Relaxed point defects in CdZn2Sn3N6 (P21)

Each is one defect in a periodic cell, named by the atoms that it adds and removes. Nearby atoms may have rearranged, and its site needn't be the most stable one. Unless it was free, the lattice is the bulk crystal's, which may come from another functional.

Sn in place of one N atom (Cd8N47Sn25Zn16, charge +3), loosely relaxed in r2SCAN+rVV10:
96
Lattice="-5.9207 0 -10.2114 5.9434 0 -10.2039 5.9321 -11.0904 0.0038" pbc="T T T"
N 0.957 -0.682 -18.882
Sn 1.008 -2.743 -18.752
N 4.989 -8.971 -18.725
Zn 4.01 -8.268 -17.089
Cd 2.012 -5.562 -17.058
N 4.146 -6.221 -17.04
N 2.043 -3.257 -17.031
Cd 1.91 -0.014 -16.988
N 4.943 -9.019 -15.457
N -0.87 -3.432 -15.428
Sn 4.942 -11.073 -15.302
Sn 4.961 -5.513 -15.288
Sn 1.04 -2.729 -15.288
Sn 6.838 -8.301 -15.232
N 0.994 -6.228 -15.178
N 0.952 -0.68 -15.132
N 1.809 -9.064 -13.621
N 7.738 -9.062 -13.557
Cd 3.904 -8.31 -13.621
N 3.932 -6.048 -13.58
Zn 1.976 -5.535 -13.557
N 1.875 -3.51 -13.591
Cd -1.974 -2.747 -13.614
Cd 3.956 -2.746 -13.588
N -2.015 -0.488 -13.58
N 3.923 -0.484 -13.633
Zn 7.89 -11.074 -13.528
Sn 4.977 -11.067 -11.884
Sn 10.873 -11.073 -11.887
Sn 0.92 -8.312 -11.937
N 0.973 -6.249 -11.93
N 6.94 -6.223 -11.884
Sn -0.976 -5.549 -11.899
Sn 4.999 -5.489 -11.899
Sn 1.052 -2.758 -11.87
N 0.99 -0.688 -11.868
Sn 6.968 -8.289 -11.813
N -0.876 -3.485 -11.781
N 5.048 -3.445 -11.775
N 5.017 -9.01 -11.725
Zn 3.734 -8.092 -10.61
Zn -2.082 -2.919 -10.372
Zn 1.937 -11.072 -10.269
Zn 7.981 -11.08 -10.26
Zn 2.007 -5.577 -10.33
N 2.168 -3.559 -10.312
N 1.973 -8.98 -10.242
N 7.996 -9.036 -10.18
N -2.004 -6.192 -10.209
N 3.937 -6.199 -10.239
Zn 7.916 -5.563 -10.228
N -3.932 -3.486 -10.205
Zn 4.04 -2.751 -10.194
N -2.024 -0.665 -10.214
N 3.951 -0.709 -10.225
Zn 9.867 -8.273 -10.128
N 6.882 -6.308 -8.665
N 0.962 -6.151 -8.671
N 1.184 -0.927 -8.675
Sn 10.873 -11.051 -8.557
Sn -0.989 -5.471 -8.559
Sn 4.977 -5.55 -8.554
Sn -0.81 -1.148 -8.634
Sn 6.862 -8.416 -8.523
Sn 0.969 -8.225 -8.548
N 4.985 -3.477 -8.523
N -0.809 -3.313 -8.508
Sn 1.385 -3.003 -8.53
Sn 4.048 -9.604 -8.395
N -1.814 -0.563 -6.938
Cd 7.976 -11.065 -6.824
N 1.975 -8.786 -6.775
N 8.003 -8.816 -6.821
N 4.136 -6.199 -6.786
Zn 4.101 -2.758 -6.833
N 4.143 -0.742 -6.832
Cd 1.992 -5.597 -6.736
N 2.176 -3.367 -6.709
Zn -1.992 -2.878 -6.728
Zn 3.763 -8.019 -6.322
N 5.014 -9.015 -5.254
N -0.895 -3.454 -5.228
Sn 4.984 -11.071 -5.113
Sn 6.956 -8.272 -5.139
Sn 5.014 -5.461 -5.063
Sn 1.037 -2.752 -5.099
N 0.962 -0.701 -4.999
N 0.925 -6.254 -4.912
Zn 7.875 -11.078 -3.364
Cd 3.888 -8.315 -3.361
N 3.92 -6.052 -3.409
N 1.861 -3.508 -3.382
Zn 1.961 -5.534 -3.334
Sn 1.016 -2.733 -1.683
N 0.977 -0.661 -1.71
N 4.93 -9.012 -1.533

Sn in place of one N atom (Cd8N47Sn25Zn16, charge +5), loosely relaxed in r2SCAN+rVV10:
96
Lattice="-5.9207 0 -10.2114 5.9434 0 -10.2039 5.9321 -11.0904 0.0038" pbc="T T T"
N 0.999 -0.743 -18.925
N 5.016 -9.058 -18.84
Sn 1.061 -2.8 -18.792
Zn 2.859 -6.607 -18.574
N 4.185 -6.295 -17.17
Zn 4.073 -8.419 -17.093
N 2.072 -3.22 -17.036
Cd 1.974 -5.318 -16.626
N 5.02 -9.047 -15.505
N -0.909 -3.52 -15.476
Sn 6.956 -8.349 -15.366
Sn 4.991 -5.578 -15.332
Sn 0.981 -2.716 -15.315
Sn -0.97 -0.01 -15.331
N 0.959 -0.686 -15.195
N 0.93 -6.332 -15.077
Cd 3.945 -2.851 -13.684
N 3.905 -0.527 -13.652
N 1.817 -9.118 -13.634
N 7.801 -9.09 -13.634
Cd 3.961 -8.365 -13.645
N 3.91 -6.098 -13.641
N 1.842 -3.534 -13.63
Cd -1.979 -2.776 -13.643
N -2.01 -0.52 -13.628
Zn 1.936 -0.022 -13.583
Zn 1.967 -5.54 -13.536
Sn 6.911 -8.327 -11.956
N 6.9 -6.265 -11.999
Sn 1.17 -8.253 -11.924
N 0.986 -6.214 -11.862
Sn -0.973 -5.506 -11.921
Sn 4.944 -5.54 -11.927
Sn 1.035 -2.78 -11.894
N 0.986 -0.714 -11.936
Sn 4.942 -0.285 -11.937
Sn -0.98 -0.027 -11.91
N 5.012 -9.053 -11.778
N -0.912 -3.484 -11.778
N 5.027 -3.469 -11.8
Sn 10.035 -8.483 -10.454
Zn 7.823 -5.484 -10.452
N 2.035 -9.074 -10.264
N 8.003 -9.041 -10.278
Zn 2.107 -5.515 -10.263
N -3.856 -3.517 -10.252
N -2.02 -0.748 -10.27
Zn 1.988 -0.062 -10.319
Zn -3.911 -0.044 -10.3
Zn 3.969 -8.322 -10.22
N -1.95 -6.326 -10.151
N 3.986 -6.273 -10.236
N 2.072 -3.476 -10.234
Zn -1.956 -2.778 -10.207
Zn 3.987 -2.847 -10.183
N 3.915 -0.72 -10.226
N 6.919 -6.383 -8.751
N 1.12 -6.3 -8.693
N 0.963 -0.641 -8.696
N 4.881 -9.088 -8.552
Sn 6.817 -8.498 -8.6
Sn 1.098 -8.351 -8.565
Sn 4.987 -5.567 -8.554
Sn -0.687 -5.429 -8.572
N -0.88 -3.413 -8.573
Sn 1.095 -2.697 -8.573
Sn -1.026 -0.077 -8.594
Sn 4.992 -0.097 -8.555
N 5.021 -3.498 -8.545
N 2.055 -8.9 -6.851
N 7.992 -8.81 -6.913
Zn 4.004 -8.36 -6.862
N 2.074 -3.299 -6.864
Zn -1.885 -2.799 -6.895
Zn 4.036 -2.814 -6.879
N -1.805 -0.796 -6.851
N 4.193 -6.35 -6.831
Cd 2.113 -5.55 -6.809
N 4.131 -0.777 -6.843
Cd -3.899 -0.069 -6.844
Cd 2.041 -0.035 -6.824
N 5.019 -9.073 -5.252
N -0.908 -3.539 -5.306
Sn 6.939 -8.352 -5.17
Sn 1.018 -2.797 -5.16
Sn -0.952 -0.038 -5.158
Sn 4.945 -5.561 -5.088
N 0.959 -6.3 -5.041
N 0.965 -0.745 -4.993
Cd 3.935 -8.373 -3.475
N 3.909 -6.139 -3.37
Zn 1.944 -5.577 -3.43
N 1.861 -3.562 -3.445
Zn 1.957 -0.056 -3.391
Sn 1.045 -2.823 -1.72
N 0.992 -0.724 -1.727

Sn in place of one N atom (Cd8N47Sn25Zn16, charge +2, atomic moments summing to 0.7 μB), loosely relaxed in r2SCAN+rVV10:
96
Lattice="-5.9207 0 -10.2114 5.9434 0 -10.2039 5.9321 -11.0904 0.0038" pbc="T T T"
N 0.96 -0.699 -18.879
Sn 1.025 -2.767 -18.755
N 4.997 -9.008 -18.727
Zn 4.061 -8.319 -17.055
N 4.151 -6.296 -17.019
Cd 2.058 -5.521 -16.975
N 2.03 -3.28 -17.023
N 4.919 -9.052 -15.395
N -0.912 -3.434 -15.442
Sn 4.966 -5.556 -15.282
Sn 1.017 -2.729 -15.31
Sn -1.006 -0.018 -15.308
Sn 6.809 -8.323 -15.229
N 0.967 -6.256 -15.162
N 0.937 -0.684 -15.156
N 1.782 -9.074 -13.629
Cd 3.882 -8.346 -13.579
N 3.925 -6.085 -13.567
N 1.84 -3.525 -13.599
Cd -2 -2.764 -13.595
Cd 3.93 -2.768 -13.609
N -2.042 -0.495 -13.585
N 3.884 -0.502 -13.604
N 7.707 -9.074 -13.547
Zn 1.962 -5.549 -13.545
Zn 1.919 -0.003 -13.536
Sn 0.879 -8.33 -11.946
N 0.974 -6.264 -11.908
N 6.925 -6.235 -11.883
Sn -0.983 -5.557 -11.891
Sn 4.996 -5.468 -11.904
Sn 1.017 -2.772 -11.87
N 0.964 -0.695 -11.873
Sn -1.005 -0.038 -11.863
Sn 4.904 -0.024 -11.873
Sn 6.944 -8.301 -11.802
N -0.907 -3.507 -11.782
N 5.02 -3.427 -11.762
N 4.995 -9.049 -11.606
Zn 3.589 -8.03 -10.696
N 1.932 -9.027 -10.282
Zn 1.974 -5.533 -10.279
Zn 7.96 -5.511 -10.275
N -2.096 -0.852 -10.298
Zn -3.964 -0.012 -10.281
N 8.04 -9.036 -10.209
Zn 9.921 -8.311 -10.164
N -2.002 -6.256 -10.222
N 3.928 -6.155 -10.247
N -3.916 -3.478 -10.223
N 2.069 -3.511 -10.24
Zn -1.998 -2.907 -10.225
Zn 3.97 -2.773 -10.16
N 3.903 -0.719 -10.198
Zn 1.992 -0.008 -10.234
N 0.966 -6.237 -8.669
N 6.973 -6.149 -8.651
N 0.972 -0.83 -8.675
Sn -0.988 -5.552 -8.554
Sn -1.041 -0.532 -8.559
Sn 10.875 -11.088 -8.546
Sn 4.581 -8.942 -8.536
Sn 1.001 -8.297 -8.547
Sn 7.14 -8.218 -8.53
Sn 4.999 -5.541 -8.546
N -0.938 -3.462 -8.524
N 4.981 -3.476 -8.521
Sn 1.089 -2.888 -8.541
Zn 4.025 -2.777 -6.864
N 8.05 -8.84 -6.79
N 4.125 -6.211 -6.784
Cd 1.978 -5.551 -6.785
N 2.071 -3.316 -6.79
Zn -1.945 -2.915 -6.808
N 4.101 -0.752 -6.831
Cd -3.937 -0.014 -6.811
Cd 1.994 -0.013 -6.846
N 1.91 -8.837 -6.743
N -1.887 -0.893 -6.741
Zn 3.653 -8.052 -6.328
N 4.991 -9.06 -5.34
Sn 6.928 -8.297 -5.153
N -0.917 -3.516 -5.215
Sn 4.995 -5.466 -5.06
Sn 0.999 -2.771 -5.107
Sn -0.996 -0.038 -5.103
N 0.938 -0.715 -4.986
N 0.943 -6.277 -4.934
Cd 3.865 -8.343 -3.402
N 3.913 -6.083 -3.406
N 1.832 -3.524 -3.386
Zn 1.912 -0.004 -3.367
Zn 1.952 -5.549 -3.344
Sn 1.014 -2.735 -1.672
N 0.94 -0.669 -1.711
N 4.904 -9.049 -1.585

Sn in place of one N atom (Cd8N47Sn25Zn16, charge +4, atomic moments summing to 0.7 μB), loosely relaxed in r2SCAN+rVV10:
96
Lattice="-5.9207 0 -10.2114 5.9434 0 -10.2039 5.9321 -11.0904 0.0038" pbc="T T T"
N 0.94 -0.684 -18.89
Sn 1.001 -2.747 -18.758
N 4.972 -8.971 -18.726
Zn 4.016 -8.27 -17.079
N 4.139 -6.225 -17.039
Cd 2.012 -5.538 -17.03
N 2.034 -3.237 -17.027
Cd 1.851 -0.091 -16.966
N 4.991 -9.029 -15.477
N -0.88 -3.425 -15.422
Sn 4.929 -11.083 -15.293
Sn 6.9 -8.339 -15.271
Sn 4.984 -5.541 -15.288
Sn 1.032 -2.74 -15.27
N 0.993 -6.223 -15.167
N 0.934 -0.692 -15.102
N 1.842 -9.068 -13.611
N 7.772 -9.072 -13.572
Cd 3.938 -8.313 -13.637
N 3.941 -6.056 -13.585
N 1.875 -3.518 -13.579
Cd -1.98 -2.752 -13.602
Cd 3.958 -2.755 -13.599
N -2.027 -0.492 -13.573
N 3.917 -0.492 -13.637
Zn 7.889 -11.084 -13.516
Zn 1.986 -5.539 -13.548
Sn 4.962 -11.068 -11.875
Sn 10.867 -11.082 -11.892
Sn 0.965 -8.329 -11.916
N 0.989 -6.266 -11.915
N 6.939 -6.224 -11.896
Sn -0.962 -5.554 -11.893
Sn 4.999 -5.483 -11.904
Sn 1.049 -2.756 -11.865
N 0.976 -0.688 -11.864
Sn 6.965 -8.287 -11.846
N -0.875 -3.49 -11.771
N 5.042 -3.441 -11.776
N 5.026 -9.013 -11.744
Zn 3.796 -8.078 -10.598
Zn -2.081 -2.93 -10.361
Zn 7.962 -11.089 -10.259
Zn 2.015 -5.565 -10.326
Zn 7.921 -5.547 -10.259
N 2.162 -3.551 -10.304
Zn -4.022 -0.012 -10.289
N 2.031 -8.994 -10.18
N 7.978 -9.035 -10.192
N -2.009 -6.198 -10.212
N 3.942 -6.186 -10.239
N -3.935 -3.481 -10.21
Zn 4.034 -2.743 -10.201
N 3.934 -0.702 -10.229
N -2.042 -0.628 -10.187
Zn 9.873 -8.275 -10.143
N 6.885 -6.258 -8.666
N 0.953 -6.141 -8.671
N 1.155 -0.911 -8.67
Sn 10.855 -11.054 -8.559
Sn 0.933 -8.204 -8.559
Sn -1.001 -5.473 -8.562
Sn 4.964 -5.523 -8.556
Sn -0.833 -1.147 -8.623
Sn 6.942 -8.332 -8.531
N 4.976 -3.458 -8.524
N -0.83 -3.308 -8.504
Sn 1.379 -2.989 -8.529
Sn 3.868 -9.647 -8.38
N -1.848 -0.461 -6.975
N 2.069 -8.827 -6.872
Cd 7.963 -11.073 -6.82
N 7.987 -8.817 -6.811
N 4.144 -6.171 -6.785
Zn 4.095 -2.753 -6.829
N 4.132 -0.737 -6.83
Cd 2.002 -5.584 -6.744
N 2.169 -3.358 -6.712
Zn -1.993 -2.952 -6.737
Zn 3.842 -7.991 -6.328
N 5.025 -9.005 -5.225
N -0.89 -3.477 -5.232
Sn 4.963 -11.058 -5.118
Sn 6.958 -8.265 -5.11
Sn 5.013 -5.451 -5.051
Sn 1.032 -2.75 -5.101
N 0.937 -0.7 -5.005
N 0.951 -6.295 -4.935
Zn 7.866 -11.084 -3.372
N 3.926 -6.051 -3.398
N 1.855 -3.518 -3.39
Cd 3.916 -8.307 -3.339
Zn 1.967 -5.542 -3.347
Sn 1.013 -2.739 -1.692
N 0.968 -0.667 -1.721
N 4.971 -9.021 -1.517

Sn in place of one Cd atom (Cd7N48Sn25Zn16, charge +2), loosely relaxed in r2SCAN+rVV10:
96
Lattice="-5.9207 0 -10.2114 5.9434 0 -10.2039 5.9321 -11.0904 0.0038" pbc="T T T"
Sn 1.021 -2.814 -18.757
N 4.983 -9.005 -18.721
N 1.024 -0.67 -18.749
Zn 4.005 -8.302 -17.066
N 4.129 -6.284 -17.026
Cd 2.029 -5.554 -17.021
N 2.059 -3.246 -17.029
Sn 2.009 -0.041 -17.025
N 5.005 -9.024 -15.459
N -0.924 -3.479 -15.46
Sn 4.939 -11.065 -15.306
Sn 6.921 -8.308 -15.29
Sn 4.968 -5.532 -15.307
Sn 1.004 -2.805 -15.315
N 1.026 -0.675 -15.299
N 0.957 -6.243 -15.171
N 1.836 -9.075 -13.6
N 7.77 -9.077 -13.592
Cd 3.932 -8.312 -13.594
N 3.923 -6.049 -13.598
Zn 1.954 -5.55 -13.551
N 1.843 -3.508 -13.594
Cd -1.993 -2.805 -13.593
Cd 3.953 -2.793 -13.591
N -1.996 -0.533 -13.607
N 3.918 -0.523 -13.587
Zn 7.902 -11.088 -13.531
Sn 4.953 -11.084 -11.877
Sn 10.884 -11.081 -11.863
Sn 1.013 -8.311 -11.873
Sn 6.943 -8.313 -11.857
N 0.987 -6.238 -11.892
N 6.918 -6.241 -11.894
Sn -0.981 -5.544 -11.873
Sn 4.951 -5.544 -11.87
Sn 1.011 -2.778 -11.856
N 0.986 -0.7 -11.916
N 5.007 -9.026 -11.751
N -0.921 -3.482 -11.746
N 5.01 -3.482 -11.74
Zn 2.021 -11.084 -10.274
Zn 2.009 -5.548 -10.253
Zn 7.94 -5.549 -10.254
Zn 2.001 0 -10.252
N 2.04 -9.037 -10.203
N 7.97 -9.034 -10.197
Zn 3.955 -8.31 -10.172
Zn 9.879 -8.308 -10.164
N -2.01 -6.253 -10.21
N 3.918 -6.258 -10.212
N -3.887 -3.472 -10.208
N 2.045 -3.484 -10.199
Zn -1.968 -2.777 -10.167
Zn 3.958 -2.782 -10.163
N -2.013 -0.714 -10.219
N 3.938 -0.716 -10.198
N 0.96 -6.263 -8.65
N 6.88 -6.237 -8.662
N 0.932 -0.708 -8.652
Sn 4.952 -11.065 -8.581
Sn 0.996 -8.312 -8.571
Sn 10.851 -11.066 -8.538
N 4.973 -9.004 -8.52
Sn 6.948 -8.301 -8.54
Sn -0.984 -5.541 -8.55
Sn 4.937 -5.549 -8.549
N -0.953 -3.458 -8.518
N 4.977 -3.463 -8.514
Sn 1.016 -2.773 -8.544
Zn 4.024 -8.327 -6.86
Zn -1.915 -2.797 -6.867
Zn 4.005 -2.777 -6.861
Cd 7.948 -11.086 -6.811
N 2.015 -9.022 -6.823
N 7.966 -8.827 -6.816
N 4.103 -6.313 -6.818
Cd 2.02 -5.529 -6.816
N 2.044 -3.275 -6.821
N -1.958 -0.677 -6.823
N 4.128 -0.75 -6.817
N -0.933 -3.472 -5.255
N 4.991 -9.023 -5.241
Sn 4.959 -11.063 -5.062
Sn 6.926 -8.298 -5.106
Sn 4.944 -5.542 -5.096
Sn 0.997 -2.767 -5.112
N 0.959 -6.268 -4.981
N 0.933 -0.712 -4.977
Cd 3.929 -8.313 -3.378
N 3.906 -6.054 -3.384
N 1.822 -3.527 -3.392
Zn 1.943 -5.556 -3.347
Zn 1.939 -0.008 -3.345
Sn 0.998 -2.779 -1.663
N 0.974 -0.699 -1.663
N 4.998 -9.023 -1.532

Sn in place of one Zn atom (Cd8N48Sn25Zn15, charge +2), loosely relaxed in r2SCAN+rVV10:
96
Lattice="-5.9207 0 -10.2114 5.9434 0 -10.2039 5.9321 -11.0904 0.0038" pbc="T T T"
N 0.975 -0.716 -18.885
Sn 1.029 -2.781 -18.756
Sn 5.012 -11.062 -18.712
N 4.988 -9 -18.731
Zn 4.013 -8.316 -17.065
N 4.122 -6.298 -17.027
Cd 2.025 -5.549 -17.016
N 2.049 -3.287 -17.035
N 5.003 -9.032 -15.455
N -0.927 -3.488 -15.464
Sn 4.969 -11.08 -15.305
Sn 6.93 -8.308 -15.328
Sn 4.961 -5.538 -15.307
Sn 0.997 -2.775 -15.334
N 0.957 -6.26 -15.173
N 0.955 -0.723 -15.171
Zn 7.901 -11.086 -13.611
N 1.834 -9.073 -13.592
N 7.764 -9.072 -13.596
Cd 3.93 -8.313 -13.616
N 3.917 -6.056 -13.595
Zn 1.953 -5.558 -13.566
N 1.845 -3.524 -13.615
Cd -1.999 -2.8 -13.621
Cd 3.945 -2.784 -13.612
N -2.013 -0.53 -13.608
N 3.921 -0.515 -13.589
Sn 4.888 -11.069 -11.886
Sn 1.019 -8.295 -11.868
Sn 6.91 -8.274 -11.913
N 0.978 -6.221 -11.897
N 6.909 -6.224 -11.89
Sn -1 -5.553 -11.882
Sn 4.938 -5.526 -11.877
Sn 0.993 -2.846 -11.893
N 0.971 -0.712 -11.913
N -0.943 -3.484 -11.755
N 5.009 -3.464 -11.755
N 5.001 -9.02 -11.743
Zn 2.003 -11.078 -10.252
Zn 2.003 -5.547 -10.255
Zn 7.935 -5.54 -10.251
Sn 1.998 -0.017 -10.257
N 2.038 -9.023 -10.206
N 7.95 -9.024 -10.206
Zn 3.94 -8.292 -10.167
Zn 9.925 -8.294 -10.162
N -2.026 -6.264 -10.218
N 3.914 -6.239 -10.215
N -3.887 -3.489 -10.209
N 2.04 -3.444 -10.206
Zn -1.983 -2.777 -10.169
Zn 3.976 -2.825 -10.162
N -2.008 -0.713 -10.215
N 3.948 -0.695 -10.215
N 0.946 -6.23 -8.668
N 6.878 -6.243 -8.671
Sn -1.001 -5.55 -8.552
N 0.937 -0.721 -8.646
Sn 4.892 -11.065 -8.539
N 4.964 -9.002 -8.529
Sn 1.019 -8.293 -8.547
Sn 6.909 -8.28 -8.497
Sn 4.938 -5.534 -8.548
N -0.973 -3.469 -8.529
N 4.977 -3.459 -8.522
Sn 0.993 -2.839 -8.521
Zn 3.992 -8.313 -6.852
Zn -1.933 -2.788 -6.861
Zn 4.011 -2.78 -6.863
N 2.033 -8.841 -6.828
N 7.965 -8.845 -6.82
N 4.119 -6.294 -6.823
Cd 2.017 -5.558 -6.801
N 2.041 -3.277 -6.814
N -1.805 -0.76 -6.823
N 4.121 -0.75 -6.825
Cd -3.915 -0.013 -6.813
Cd 2.03 -0.007 -6.745
N 4.994 -9.031 -5.253
N -0.94 -3.487 -5.256
Sn 4.954 -11.078 -5.099
Sn 6.919 -8.308 -5.1
Sn 4.953 -5.54 -5.099
Sn 0.983 -2.775 -5.103
N 0.942 -6.261 -4.961
N 0.938 -0.722 -4.949
Cd 3.927 -8.32 -3.405
N 3.9 -6.062 -3.393
Zn 1.94 -5.55 -3.358
N 1.823 -3.529 -3.389
Zn 1.943 -0.006 -3.351
Sn 4.999 -11.067 -1.714
Sn 1.011 -2.783 -1.659
N 0.994 -0.705 -1.68
N 4.998 -9.018 -1.544

Zn in place of one Sn atom (Cd16N96Sn47Zn33, charge -2), relaxed in r2SCAN+rVV10:
192
Lattice="0.0114 -11.0904 -10.2077 -0.0114 -11.0904 10.2077 -11.8527 0 -10.2152" pbc="T T T"
N -10.906 -11.786 -18.873
Cd -9.823 -11.1 -17.012
Sn -10.848 -13.845 -15.316
Sn -6.924 -11.089 -15.254
Sn -10.858 -8.304 -15.325
N -10.917 -11.795 -15.17
Zn -9.908 -16.634 -13.557
N -10.013 -14.612 -13.6
Cd -7.904 -13.775 -13.561
N -7.945 -11.568 -13.574
Zn -9.862 -11.099 -13.556
N -10.042 -9.059 -13.606
Cd -7.896 -8.402 -13.559
Zn -9.914 -5.555 -13.56
Zn -4.026 -11.103 -13.522
Sn -10.854 -19.406 -11.873
N -10.887 -17.332 -11.902
Sn -10.843 -13.849 -11.874
Sn -4.947 -13.774 -11.867
N -10.893 -11.777 -11.909
N -4.967 -11.744 -11.897
Zn -6.925 -11.066 -11.87
Sn -4.967 -8.363 -11.866
Sn -10.847 -8.312 -11.87
N -10.893 -6.231 -11.9
Sn -10.858 -2.764 -11.874
N -6.85 -14.584 -11.745
N -6.865 -9.032 -11.734
Zn -9.859 -16.631 -10.262
N -7.952 -11.804 -10.25
Zn -9.802 -11.098 -10.284
Zn -3.968 -11.097 -10.295
Zn -9.864 -5.537 -10.259
N -9.823 -20.116 -10.211
N -7.95 -17.351 -10.219
N -9.822 -14.579 -10.214
N -3.903 -14.569 -10.213
Zn -7.902 -13.801 -10.187
N -2.017 -11.794 -10.208
N -9.83 -9.019 -10.208
N -3.881 -9.024 -10.201
Zn -7.888 -8.34 -10.198
N -7.961 -6.248 -10.208
N -9.83 -3.472 -10.209
N -10.919 -17.34 -8.676
N -4.99 -17.342 -8.677
N -10.925 -11.784 -8.691
N -4.984 -11.788 -8.66
N -4.989 -6.252 -8.666
N -10.923 -6.243 -8.672
Sn -10.855 -19.402 -8.551
Sn -6.922 -16.624 -8.56
Sn -10.847 -13.844 -8.563
Sn -4.925 -13.847 -8.556
Sn -6.941 -11.095 -8.643
Sn -0.993 -11.081 -8.554
Sn -10.852 -8.309 -8.557
Sn -4.928 -8.324 -8.556
Sn -6.923 -5.544 -8.555
N -6.887 -14.558 -8.531
N -6.886 -9.011 -8.515
N -0.954 -9.005 -8.524
N -6.887 -3.466 -8.523
Sn -10.857 -2.758 -8.547
Zn -7.851 -19.418 -6.867
Zn -7.851 -13.854 -6.878
Zn -1.928 -13.861 -6.863
Zn -7.848 -8.329 -6.87
Zn -1.929 -8.317 -6.867
Zn -7.851 -2.766 -6.857
N -9.825 -19.917 -6.83
N -7.751 -17.386 -6.832
Cd -9.848 -16.637 -6.824
Cd -3.928 -16.642 -6.822
N -9.825 -14.37 -6.834
N -3.893 -14.377 -6.827
N -7.732 -11.83 -6.843
N -1.822 -11.832 -6.823
Cd -9.831 -11.101 -6.845
Cd -3.934 -11.093 -6.823
N -9.824 -8.826 -6.83
N -3.893 -8.823 -6.82
N -7.748 -6.294 -6.818
N -1.818 -6.285 -6.823
Cd -3.929 -5.552 -6.814
Cd -9.847 -5.549 -6.82
N -9.824 -3.281 -6.828
N -7.736 -0.741 -6.828
N -6.863 -20.119 -5.266
N -6.869 -14.584 -5.256
N -0.925 -14.57 -5.25
N -0.935 -9.024 -5.253
N -6.865 -9.035 -5.243
N -6.873 -3.48 -5.239
Sn -4.943 -19.41 -5.112
Sn -6.922 -16.642 -5.098
Sn -0.978 -16.622 -5.097
Sn -4.944 -13.863 -5.119
Sn -10.874 -13.849 -5.124
Sn -6.917 -11.09 -5.118
Sn -0.984 -11.079 -5.099
Sn -10.87 -8.309 -5.122
Sn -4.944 -8.308 -5.115
Sn -6.918 -5.526 -5.094
Sn -0.986 -5.53 -5.097
Sn -4.948 -2.753 -5.108
N -10.925 -17.339 -4.973
N -4.99 -17.349 -4.972
N -10.916 -11.795 -4.984
N -4.99 -11.81 -4.959
N -10.917 -6.256 -4.965
N -4.993 -6.257 -4.958
N -4.094 -20.152 -3.398
Cd -2.014 -19.413 -3.39
N -7.969 -17.164 -3.394
N -2.025 -17.14 -3.388
N -10.042 -14.609 -3.397
N -4.101 -14.616 -3.393
Cd -7.929 -13.882 -3.398
Cd -2.001 -13.866 -3.397
N -7.963 -11.61 -3.396
N -2.033 -11.598 -3.388
Zn -9.931 -11.101 -3.358
N -10.037 -9.069 -3.396
N -4.105 -9.07 -3.391
Cd -7.931 -8.33 -3.396
Cd -2.002 -8.323 -3.397
N -7.96 -6.072 -3.388
N -2.035 -6.053 -3.388
N -4.124 -3.518 -3.384
Cd -2.032 -2.769 -3.39
Zn -4.003 -16.655 -3.346
Zn -4.001 -11.101 -3.349
Zn -4.007 -5.535 -3.342
N -4.956 -17.34 -1.69
Sn -6.926 -16.667 -1.67
Sn -0.995 -16.624 -1.665
Sn -4.938 -13.876 -1.661
N -10.904 -11.78 -1.694
N -4.97 -11.796 -1.691
Sn -6.933 -11.097 -1.673
Sn -0.993 -11.082 -1.667
Sn -4.936 -8.316 -1.661
N -4.966 -6.249 -1.689
Sn -6.926 -5.534 -1.669
Sn -1.003 -5.537 -1.665
N -0.932 -20.111 -1.54
N -6.868 -14.589 -1.545
N -0.93 -14.562 -1.543
N -6.865 -9.037 -1.544
N -0.937 -9.017 -1.542
N -0.939 -3.474 -1.544
Zn -3.948 -16.645 -0.053
Zn -9.877 -11.088 -0.051
Zn -3.944 -11.089 -0.053
Zn -3.954 -5.526 -0.055
Zn -2 -19.402 0.041
N -2.024 -17.337 -0.006
N -3.899 -14.575 0.002
Zn -7.92 -13.867 0.038
Zn -1.988 -13.855 0.042
N -7.964 -11.803 -0.013
N -2.033 -11.793 -0.01
N -3.902 -9.028 -0.001
Zn -7.92 -8.315 0.037
Zn -1.99 -8.311 0.043
N -2.036 -6.248 -0.005
Zn -2.008 -2.766 0.04
N -4.997 -11.798 1.527
Sn -0.998 -16.623 1.654
N -0.962 -14.549 1.686
Sn -4.935 -13.86 1.661
Sn -6.932 -11.09 1.655
Sn -1.002 -11.081 1.651
N -6.898 -9.014 1.672
N -0.968 -9.004 1.685
Sn -4.938 -8.311 1.657
Sn -1.003 -5.535 1.655
N -0.968 -3.459 1.682
Zn -1.941 -13.86 3.344
Zn -1.937 -8.318 3.344
N -3.906 -14.376 3.384
N -1.83 -11.831 3.383
Cd -3.941 -11.092 3.392
N -3.901 -8.822 3.374
N -1.828 -6.286 3.387
N -0.95 -14.566 4.965
N -0.943 -9.023 4.96
Sn -0.995 -11.078 5.108
N -4.998 -11.793 5.226
N -2.042 -11.593 6.812
Sn -1.024 -11.085 8.542
